Relaxed crystal structures

CuAlSn2P4 (Pmn21), relaxed in r2SCAN+rVV10:
{"group": "Pmn2_1", "cell": {"a": 7.884, "b": 6.804, "c": 6.509}, "sites": [["Sn", "4b", 0.2504, 0.3327, 0], ["Cu", "2a", 0, 0.8347, 0.0017], ["Al", "2a", 0, 0.1697, 0.4979], ["P", "2a", 0, 0.8502, 0.3511], ["P", "2a", 0, 0.1441, 0.8635], ["P", "4b", 0.2578, 0.3132, 0.3883]]}

Be2SnGeP4 (P2221), relaxed in r2SCAN+rVV10:
{"group": "P222_1", "cell": {"a": 5.287, "b": 10.637, "c": 5.276}, "sites": [["Be", "2c", 0, 0.1306, 0.25], ["Be", "2d", 0.5, 0.3801, 0.25], ["Sn", "2d", 0.5, 0.8712, 0.25], ["Ge", "2c", 0, 0.6207, 0.25], ["P", "2a", 0.198, 0, 0], ["P", "2b", 0.277, 0.5, 0], ["P", "4e", 0.24, 0.2604, 0.4618]]}

Be2SnSiP4 (Pmn21), relaxed in r2SCAN+rVV10:
{"group": "Pmn2_1", "cell": {"a": 7.423, "b": 6.374, "c": 6.119}, "sites": [["Be", "4b", 0.2511, 0.3313, 0], ["Sn", "2a", 0, 0.8364, 0.0024], ["Si", "2a", 0, 0.1752, 0.5005], ["P", "2a", 0, 0.8322, 0.4119], ["P", "2a", 0, 0.2064, 0.8697], ["P", "4b", 0.2313, 0.3554, 0.3572]]}

BeSnAsP (I212121), relaxed in r2SCAN+rVV10:
{"group": "I2_12_12_1", "cell": {"a": 5.492, "b": 5.491, "c": 11.051}, "sites": [["Be", "4c", 0, 0.25, 0.132], ["Sn", "4c", 0, 0.25, 0.6268], ["P", "4a", 0.798, 0, 0.25], ["As", "4b", 0.25, 0.0576, 0]]}

BeSnP2 (P-3m1), relaxed in r2SCAN+rVV10:
{"group": "P-3m1", "cell": {"a": 3.767, "c": 13.35}, "sites": [["Be", "2d", "1/3", "2/3", 0.9121], ["P", "2d", "1/3", "2/3", 0.109], ["P", "2d", "1/3", "2/3", 0.2761], ["Sn", "2d", "1/3", "2/3", 0.622]]}
